Relaxed crystal structures

BiVO4 (P4/nbm), relaxed in r2SCAN:
{"group": "P4/nbm", "origin": 2, "cell": {"a": 5.615, "c": 4.798}, "sites": [["Bi", "2a", 0.25, 0.25, 0], ["V", "2d", 0.75, 0.25, 0.5], ["O", "8m", 0.083, 0.917, 0.2681]]}

BiAsO4 (P4/nbm), relaxed in r2SCAN:
{"group": "P4/nbm", "origin": 2, "cell": {"a": 5.66, "c": 4.723}, "sites": [["Bi", "2a", 0.25, 0.25, 0], ["As", "2d", 0.75, 0.25, 0.5], ["O", "8m", 0.0861, 0.9139, 0.2684]]}
